Relaxed structures from a DFT study of Bi on Si's site at the Frank partial of interstitial type in Si (Fd-3m)

They can include metastable forms and reference structures, such as a clean host or a free molecule. Learned potentials proposed many of the starting structures, and made any amorphous part.

The defect in the dipole's cell (BiSi623, charge +1), relaxed in r2SCAN:
624
Lattice="20.0514 -20.3168 -0.0005 20.2121 20.3168 -0.0013 0 0 15.3992" pbc="T T T"
Si 25.359 -12.393 0.021
Si 18.653 -9.745 0.019
Si 14.115 -9.16 0.003
Si 20.901 -9.002 0.039
Si 14.131 -6.768 0.042
Si 25.558 6.788 0.04
Si 18.797 9.019 0.039
Si 25.577 9.18 0.001
Si 21.044 9.77 0.017
Si 14.335 12.395 0.022
Si 25.37 -10.05 0.059
Si 27.654 -9.525 0.103
Si 27.645 -7.144 0.119
Si 20.92 -6.653 0.079
Si 29.909 -6.57 0.133
Si 23.198 -5.969 0.1
Si 16.366 -5.896 0.067
Si 23.238 -3.593 0.139
Si 16.379 -3.516 0.117
Si 11.797 -2.811 0.119
Si 18.657 -2.737 0.128
Si 21.032 2.75 0.127
Si 27.887 2.825 0.117
Si 23.31 3.532 0.116
Si 16.45 3.604 0.139
Si 23.325 5.912 0.065
Si 16.493 5.979 0.099
Si 9.777 6.561 0.132
Si 18.772 6.668 0.078
Si 12.04 7.141 0.119
Si 12.036 9.523 0.103
Si 14.32 10.052 0.059
Si 29.919 -4.176 0.181
Si 25.523 -2.887 0.167
Si 18.707 -0.365 0.191
Si 20.981 0.379 0.191
Si 14.164 2.895 0.167
Si 9.759 4.164 0.177
Si 25.508 -0.464 0.278
Si 14.173 0.474 0.279
Si 11.914 -0.295 0.424
Si 27.767 0.305 0.428
Si 8.302 -1.34 1.471
Si 31.377 1.359 1.471
Si 6.014 -1.136 1.597
Si 35.847 -1.955 1.748
Si 33.738 -1.128 1.656
Si 5.959 1.125 1.655
Si 33.655 1.133 1.67
Si 3.85 1.957 1.739
Si 22.092 18.347 1.732
Si 19.785 -19.149 1.763
Si 17.572 -15.985 1.841
Si 6.385 -4.768 1.839
Si 8.502 -3.635 1.839
Si 37.861 1.988 1.759
Si 31.184 3.659 1.833
Si 22.132 16.005 1.835
Si 19.945 19.157 1.751
Si 24.122 -16.06 1.869
Si 19.766 -15.195 1.857
Si 26.443 -13.251 1.945
Si 13.075 -13.185 1.875
Si 19.759 -12.864 1.899
Si 15.265 -12.221 1.891
Si 21.993 -12.139 1.92
Si 15.272 -9.865 1.927
Si 10.806 -9.573 1.889
Si 17.501 -9.012 1.947
Si 10.854 -7.193 1.886
Si 33.328 -4.745 1.907
Si 35.623 -4.255 1.871
Si 6.366 4.74 1.898
Si 33.295 4.81 1.856
Si 28.835 7.216 1.886
Si 22.192 9.031 1.945
Si 28.884 9.595 1.889
Si 24.42 9.888 1.923
Si 17.706 12.149 1.922
Si 24.429 12.245 1.885
Si 19.939 12.881 1.897
Si 13.249 13.248 1.948
Si 26.611 13.223 1.864
Si 19.938 15.213 1.855
Si 28.738 -10.442 2.031
Si 22.01 -9.805 1.961
Si 24.285 -9.181 1.986
Si 30.996 -7.498 2.043
Si 24.303 -6.818 2.021
Si 17.516 -6.651 1.988
Si 26.583 -6.203 2.047
Si 12.974 -6.029 1.97
Si 19.778 -5.879 2.007
Si 12.965 -3.593 2.034
Si 19.808 -3.516 2.049
Si 15.225 -2.735 2.049
Si 24.463 2.749 2.048
Si 19.88 3.53 2.048
Si 26.722 3.61 2.033
Si 19.913 5.893 2.006
Si 26.715 6.048 1.967
Si 13.107 6.207 2.047
Si 22.175 6.669 1.986
Si 15.387 6.825 2.021
Si 8.695 7.496 2.042
Si 15.409 9.188 1.986
Si 17.684 9.815 1.962
Si 10.953 10.44 2.032
Si 26.615 -3.795 2.083
Si 28.894 -3.155 2.138
Si 22.096 -2.786 2.067
Si 22.119 -0.41 2.124
Si 17.568 0.423 2.123
Si 17.593 2.799 2.067
Si 10.792 3.156 2.136
Si 13.07 3.8 2.082
Si 15.302 -0.34 2.176
Si 24.384 0.353 2.177
Si 28.807 -0.714 2.424
Si 10.879 0.718 2.423
Si 8.83 -0.071 3.334
Si 30.857 0.079 3.333
Si 5.04 -1.928 3.544
Si 32.528 -1.591 3.574
Si 2.885 -1.159 3.648
Si 36.817 1.17 3.649
Si 7.161 1.595 3.574
Si 34.663 1.947 3.577
Si 20.783 -18.339 3.691
Si 36.848 -1.144 3.667
Si 2.864 1.153 3.668
Si 18.933 18.352 3.68
Si 20.84 -15.997 3.777
Si 23.056 -15.259 3.798
Si 16.47 -15.222 3.769
Si 16.433 -12.9 3.81
Si 23.082 -12.946 3.842
Si 18.646 -12.094 3.827
Si 11.95 -10.221 3.819
Si 9.704 -6.539 3.801
Si 5.183 -4.217 3.756
Si 9.726 -4.149 3.786
Si 32.241 -3.878 3.823
Si 7.448 3.881 3.819
Si 29.961 4.169 3.785
Si 34.511 4.239 3.757
Si 29.985 6.562 3.8
Si 32.114 7.734 3.8
Si 27.736 10.251 3.814
Si 21.05 12.11 3.826
Si 27.782 12.615 3.794
Si 23.262 12.918 3.807
Si 16.614 12.955 3.842
Si 23.227 15.24 3.766
Si 16.644 15.268 3.799
Si 18.86 16.009 3.775
Si 25.361 -12.391 3.871
Si 25.372 -10.048 3.908
Si 18.648 -9.753 3.868
Si 14.113 -9.158 3.854
Si 20.897 -9.007 3.889
Si 14.131 -6.767 3.892
Si 20.919 -6.656 3.929
Si 23.198 -5.97 3.949
Si 16.366 -5.895 3.917
Si 23.325 5.913 3.915
Si 16.493 5.979 3.949
Si 18.772 6.668 3.928
Si 25.558 6.788 3.889
Si 18.797 9.018 3.889
Si 25.577 9.18 3.851
Si 21.044 9.769 3.867
Si 14.321 10.052 3.91
Si 14.335 12.395 3.873
Si 27.656 -9.52 3.952
Si 27.649 -7.139 3.969
Si 29.913 -6.56 3.982
Si 29.929 -4.162 4.027
Si 23.238 -3.594 3.989
Si 16.379 -3.516 3.967
Si 25.524 -2.886 4.016
Si 11.797 -2.811 3.969
Si 18.656 -2.736 3.978
Si 18.706 -0.365 4.041
Si 20.98 0.379 4.04
Si 21.032 2.751 3.977
Si 27.891 2.826 3.967
Si 14.164 2.895 4.017
Si 23.31 3.532 3.966
Si 16.45 3.604 3.989
Si 9.76 4.164 4.026
Si 9.777 6.561 3.982
Si 12.041 7.142 3.969
Si 12.037 9.523 3.953
Si 25.512 -0.464 4.127
Si 14.174 0.474 4.128
Si 11.914 -0.295 4.274
Si 27.772 0.307 4.272
Si 8.304 -1.34 5.322
Si 31.386 1.356 5.32
Si 6.016 -1.137 5.447
Si 33.734 -1.117 5.502
Si 5.967 1.124 5.506
Si 33.671 1.143 5.452
Si 19.758 -19.148 5.601
Si 35.844 -1.948 5.589
Si 3.862 1.958 5.59
Si 37.824 1.982 5.583
Si 22.092 18.347 5.582
Si 19.946 19.158 5.6
Si 24.125 -16.059 5.719
Si 17.566 -15.993 5.686
Si 19.761 -15.199 5.704
Si 13.079 -13.199 5.716
Si 19.757 -12.868 5.747
Si 15.263 -12.225 5.737
Si 10.801 -9.564 5.74
Si 10.851 -7.188 5.737
Si 6.386 -4.768 5.69
Si 33.328 -4.734 5.749
Si 35.623 -4.249 5.72
Si 8.504 -3.636 5.689
Si 31.187 3.653 5.685
Si 6.368 4.741 5.748
Si 33.303 4.791 5.687
Si 28.834 7.215 5.733
Si 28.883 9.595 5.738
Si 24.43 12.245 5.736
Si 19.939 12.882 5.747
Si 26.612 13.223 5.714
Si 19.937 15.213 5.704
Si 22.131 16.006 5.685
Si 26.445 -13.25 5.794
Si 21.991 -12.141 5.769
Si 15.271 -9.868 5.775
Si 22.009 -9.806 5.811
Si 24.285 -9.181 5.835
Si 17.5 -9.014 5.796
Si 17.515 -6.653 5.838
Si 12.974 -6.027 5.82
Si 26.715 6.048 5.817
Si 22.175 6.669 5.836
Si 22.193 9.031 5.795
Si 15.409 9.187 5.835
Si 17.683 9.817 5.811
Si 24.42 9.888 5.773
Si 17.705 12.152 5.769
Si 13.249 13.256 5.795
Si 28.739 -10.44 5.88
Si 30.997 -7.495 5.89
Si 24.303 -6.818 5.871
Si 26.583 -6.202 5.896
Si 19.777 -5.88 5.857
Si 26.617 -3.794 5.931
Si 12.964 -3.592 5.884
Si 19.808 -3.516 5.898
Si 22.095 -2.787 5.916
Si 15.225 -2.734 5.899
Si 24.463 2.749 5.897
Si 17.593 2.799 5.917
Si 19.88 3.53 5.898
Si 26.723 3.61 5.881
Si 13.07 3.8 5.932
Si 19.914 5.893 5.856
Si 13.107 6.207 5.897
Si 15.387 6.825 5.871
Si 8.696 7.497 5.891
Si 10.953 10.443 5.881
Si 28.895 -3.152 5.984
Si 22.118 -0.41 5.972
Si 15.302 -0.339 6.026
Si 17.567 0.423 5.973
Si 24.383 0.353 6.023
Si 10.793 3.156 5.986
Si 28.807 -0.712 6.269
Si 10.879 0.719 6.273
Si 8.831 -0.072 7.186
Si 30.856 0.081 7.18
Si 5.039 -1.928 7.394
Si 32.527 -1.588 7.42
Si 7.162 1.595 7.428
Si 34.662 1.949 7.37
Si 20.78 -18.339 7.522
Si 2.885 -1.159 7.497
Si 36.846 -1.143 7.51
Si 2.862 1.154 7.51
Si 36.815 1.17 7.495
Si 18.932 18.352 7.528
Si 20.84 -15.997 7.623
Si 23.055 -15.259 7.646
Si 16.469 -15.222 7.614
Si 5.182 -4.217 7.606
Si 9.726 -4.149 7.638
Si 29.96 4.171 7.631
Si 34.511 4.238 7.599
Si 29.984 6.563 7.648
Si 32.115 7.734 7.638
Si 27.782 12.615 7.644
Si 23.227 15.24 7.615
Si 16.644 15.269 7.646
Si 18.86 16.01 7.624
Si 16.432 -12.9 7.656
Si 23.081 -12.946 7.691
Si 25.36 -12.391 7.72
Si 18.646 -12.094 7.675
Si 11.95 -10.221 7.663
Si 18.648 -9.754 7.717
Si 14.113 -9.158 7.701
Si 20.897 -9.007 7.738
Si 14.131 -6.767 7.741
Si 9.704 -6.539 7.653
Si 32.24 -3.876 7.669
Si 7.448 3.881 7.67
Si 25.558 6.788 7.739
Si 18.797 9.019 7.738
Si 25.577 9.18 7.701
Si 21.044 9.77 7.717
Si 27.736 10.251 7.664
Si 21.05 12.11 7.675
Si 14.335 12.395 7.718
Si 23.262 12.918 7.657
Si 16.614 12.955 7.691
Si 25.372 -10.048 7.758
Si 27.656 -9.521 7.802
Si 27.649 -7.14 7.817
Si 20.918 -6.657 7.778
Si 29.913 -6.561 7.83
Si 23.197 -5.971 7.798
Si 16.365 -5.895 7.766
Si 23.237 -3.595 7.838
Si 16.379 -3.516 7.817
Si 11.797 -2.811 7.819
Si 18.656 -2.737 7.827
Si 21.032 2.75 7.827
Si 27.889 2.826 7.816
Si 23.31 3.532 7.815
Si 16.45 3.604 7.839
Si 23.325 5.912 7.765
Si 16.493 5.979 7.799
Si 9.777 6.561 7.831
Si 18.772 6.668 7.778
Si 12.041 7.142 7.819
Si 12.036 9.523 7.802
Si 14.321 10.052 7.757
Si 29.929 -4.164 7.873
Si 25.522 -2.888 7.864
Si 18.706 -0.365 7.891
Si 20.981 0.379 7.89
Si 14.164 2.895 7.867
Si 9.76 4.165 7.876
Si 25.507 -0.466 7.974
Si 14.173 0.474 7.979
Si 11.914 -0.295 8.124
Si 27.763 0.304 8.114
Si 8.302 -1.34 9.173
Si 33.657 1.139 9.238
Si 31.37 1.363 9.169
Si 6.014 -1.136 9.297
Si 33.736 -1.12 9.349
Si 19.779 -19.148 9.441
Si 35.844 -1.953 9.431
Si 5.959 1.125 9.356
Si 3.85 1.957 9.439
Si 37.853 1.986 9.412
Si 22.092 18.347 9.432
Si 19.945 19.157 9.447
Si 17.571 -15.988 9.53
Si 6.385 -4.768 9.54
Si 8.502 -3.635 9.54
Si 31.183 3.662 9.536
Si 33.294 4.809 9.52
Si 22.132 16.006 9.534
Si 24.122 -16.06 9.569
Si 19.765 -15.196 9.551
Si 26.443 -13.251 9.644
Si 13.075 -13.185 9.557
Si 19.758 -12.865 9.595
Si 15.265 -12.221 9.583
Si 21.992 -12.141 9.618
Si 15.272 -9.865 9.622
Si 10.806 -9.572 9.591
Si 17.501 -9.012 9.645
Si 10.853 -7.193 9.588
Si 33.328 -4.744 9.59
Si 35.622 -4.253 9.569
Si 6.366 4.74 9.598
Si 28.833 7.218 9.581
Si 22.192 9.031 9.645
Si 28.883 9.596 9.587
Si 24.42 9.888 9.623
Si 17.706 12.15 9.617
Si 24.429 12.245 9.586
Si 19.939 12.882 9.596
Si 13.248 13.248 9.642
Si 26.612 13.223 9.565
Si 19.937 15.213 9.553
Si 28.738 -10.442 9.73
Si 22.009 -9.806 9.66
Si 24.284 -9.183 9.685
Si 30.996 -7.497 9.739
Si 24.301 -6.821 9.72
Si 17.515 -6.652 9.687
Si 26.58 -6.208 9.746
Si 12.974 -6.029 9.67
Si 19.778 -5.879 9.706
Si 12.965 -3.593 9.734
Si 19.808 -3.516 9.748
Si 15.225 -2.735 9.749
Si 24.462 2.748 9.747
Si 19.88 3.53 9.747
Si 26.722 3.61 9.73
Si 19.913 5.893 9.706
Si 26.715 6.048 9.668
Si 13.107 6.207 9.747
Si 22.175 6.669 9.686
Si 15.387 6.825 9.721
Si 8.695 7.496 9.741
Si 15.409 9.188 9.684
Si 17.684 9.815 9.66
Si 10.953 10.441 9.73
Si 26.61 -3.802 9.78
Si 28.887 -3.165 9.831
Si 22.095 -2.787 9.766
Si 22.119 -0.411 9.822
Si 17.568 0.423 9.823
Si 17.593 2.799 9.766
Si 10.792 3.156 9.836
Si 13.07 3.8 9.782
Si 15.302 -0.34 9.876
Si 24.384 0.352 9.873
Si 28.781 -0.729 10.106
Si 10.878 0.719 10.123
Si 8.829 -0.07 11.035
Si 30.824 0.059 11.005
Si 34.783 2.057 11.02
Si 5.037 -1.927 11.244
Si 32.496 -1.616 11.238
Si 2.882 -1.158 11.347
Si 36.863 1.167 11.328
Si 7.158 1.596 11.276
Si 20.768 -18.338 11.379
Si 36.839 -1.147 11.353
Si 2.852 1.155 11.364
Si 34.523 4.301 11.429
Si 18.93 18.354 11.378
Si 20.836 -15.996 11.474
Si 23.053 -15.26 11.496
Si 16.489 -15.195 11.459
Si 16.441 -12.879 11.505
Si 23.08 -12.947 11.541
Si 18.654 -12.084 11.524
Si 11.955 -10.227 11.518
Si 9.704 -6.54 11.502
Si 5.181 -4.217 11.456
Si 9.726 -4.15 11.487
Si 32.229 -3.904 11.51
Si 7.447 3.881 11.519
Si 29.949 4.186 11.474
Si 29.984 6.574 11.496
Si 32.123 7.725 11.493
Si 27.736 10.251 11.514
Si 21.05 12.11 11.525
Si 27.782 12.615 11.494
Si 16.615 12.95 11.539
Si 23.262 12.919 11.507
Si 23.226 15.241 11.465
Si 16.647 15.262 11.492
Si 18.86 16.01 11.473
Si 25.359 -12.393 11.57
Si 25.37 -10.05 11.607
Si 18.652 -9.747 11.567
Si 14.115 -9.16 11.552
Si 20.9 -9.003 11.588
Si 14.131 -6.768 11.591
Si 20.919 -6.654 11.628
Si 23.197 -5.97 11.648
Si 16.366 -5.896 11.616
Si 23.325 5.912 11.615
Si 16.493 5.979 11.649
Si 18.772 6.668 11.628
Si 25.558 6.788 11.589
Si 18.797 9.019 11.588
Si 25.577 9.18 11.551
Si 21.044 9.77 11.567
Si 14.32 10.052 11.608
Si 14.335 12.394 11.568
Si 27.654 -9.525 11.652
Si 27.645 -7.145 11.668
Si 29.909 -6.569 11.68
Si 29.917 -4.175 11.723
Si 23.236 -3.595 11.688
Si 16.379 -3.516 11.667
Si 25.522 -2.89 11.715
Si 11.797 -2.811 11.669
Si 18.657 -2.737 11.677
Si 18.706 -0.365 11.74
Si 20.981 0.378 11.74
Si 21.032 2.75 11.676
Si 27.887 2.825 11.666
Si 14.164 2.894 11.716
Si 23.309 3.532 11.665
Si 16.45 3.604 11.689
Si 9.759 4.164 11.726
Si 9.777 6.561 11.681
Si 12.04 7.141 11.668
Si 12.036 9.523 11.652
Si 25.507 -0.468 11.826
Si 14.173 0.474 11.828
Si 11.914 -0.295 11.974
Si 27.766 0.296 11.969
Si 8.301 -1.34 13.022
Si 31.114 1.343 13.016
Si 6.014 -1.136 13.147
Si 33.694 -1.337 13.194
Si 5.958 1.125 13.205
Bi 33.702 1.199 13.163
Si 19.753 -19.143 13.299
Si 35.869 -1.969 13.288
Si 3.851 1.958 13.288
Si 37.82 2.002 13.279
Si 22.088 18.35 13.281
Si 19.94 19.161 13.299
Si 24.121 -16.06 13.419
Si 17.563 -15.974 13.385
Si 19.763 -15.195 13.404
Si 13.084 -13.208 13.415
Si 19.758 -12.863 13.447
Si 15.268 -12.224 13.436
Si 10.806 -9.571 13.44
Si 10.853 -7.193 13.436
Si 6.385 -4.768 13.39
Si 33.327 -4.742 13.449
Si 35.633 -4.27 13.421
Si 8.502 -3.635 13.389
Si 31.157 3.665 13.381
Si 6.365 4.74 13.447
Si 33.304 4.772 13.385
Si 28.834 7.217 13.434
Si 28.883 9.595 13.438
Si 24.429 12.245 13.435
Si 19.938 12.882 13.446
Si 26.611 13.223 13.415
Si 19.937 15.213 13.403
Si 22.13 16.008 13.384
Si 26.443 -13.251 13.494
Si 21.993 -12.14 13.469
Si 15.272 -9.867 13.474
Si 22.009 -9.805 13.51
Si 24.284 -9.183 13.535
Si 17.502 -9.013 13.496
Si 17.515 -6.652 13.537
Si 12.975 -6.029 13.52
Si 26.715 6.048 13.517
Si 22.175 6.669 13.536
Si 22.192 9.031 13.495
Si 15.408 9.188 13.535
Si 17.683 9.816 13.51
Si 24.42 9.888 13.473
Si 17.705 12.151 13.469
Si 13.249 13.248 13.494
Si 28.738 -10.442 13.58
Si 30.995 -7.498 13.591
Si 24.3 -6.821 13.57
Si 26.58 -6.209 13.596
Si 19.778 -5.879 13.556
Si 26.609 -3.803 13.631
Si 12.965 -3.593 13.584
Si 19.808 -3.516 13.598
Si 22.096 -2.787 13.616
Si 15.225 -2.735 13.599
Si 24.462 2.748 13.597
Si 17.593 2.799 13.616
Si 19.88 3.53 13.597
Si 26.721 3.609 13.581
Si 13.07 3.8 13.632
Si 19.913 5.893 13.556
Si 13.107 6.207 13.597
Si 15.386 6.825 13.571
Si 8.695 7.495 13.591
Si 10.953 10.44 13.581
Si 28.888 -3.173 13.687
Si 22.119 -0.411 13.673
Si 15.302 -0.34 13.726
Si 17.568 0.423 13.673
Si 24.384 0.352 13.724
Si 10.792 3.156 13.685
Si 28.782 -0.739 13.979
Si 10.878 0.719 13.973
Si 8.829 -0.07 14.884
Si 30.829 0.047 14.906
Si 5.037 -1.927 15.093
Si 32.507 -1.62 15.147
Si 7.158 1.595 15.125
Si 20.767 -18.338 15.229
Si 2.882 -1.158 15.196
Si 36.84 -1.15 15.222
Si 2.852 1.155 15.212
Si 36.888 1.163 15.219
Si 18.931 18.352 15.228
Si 20.836 -15.996 15.325
Si 23.053 -15.26 15.346
Si 16.489 -15.193 15.323
Si 5.181 -4.216 15.305
Si 9.726 -4.15 15.336
Si 34.797 2.043 15.344
Si 29.951 4.179 15.338
Si 34.52 4.314 15.326
Si 29.985 6.568 15.349
Si 32.122 7.723 15.343
Si 27.782 12.614 15.344
Si 23.226 15.24 15.314
Si 18.862 16.008 15.325
Si 16.443 -12.877 15.361
Si 23.08 -12.947 15.391
Si 18.655 -12.083 15.377
Si 11.955 -10.228 15.364
Si 9.704 -6.54 15.351
Si 32.231 -3.907 15.382
Si 7.447 3.881 15.369
Si 27.736 10.25 15.365
Si 21.05 12.11 15.375
Si 16.615 12.949 15.393
Si 23.262 12.919 15.356
Si 16.649 15.261 15.353
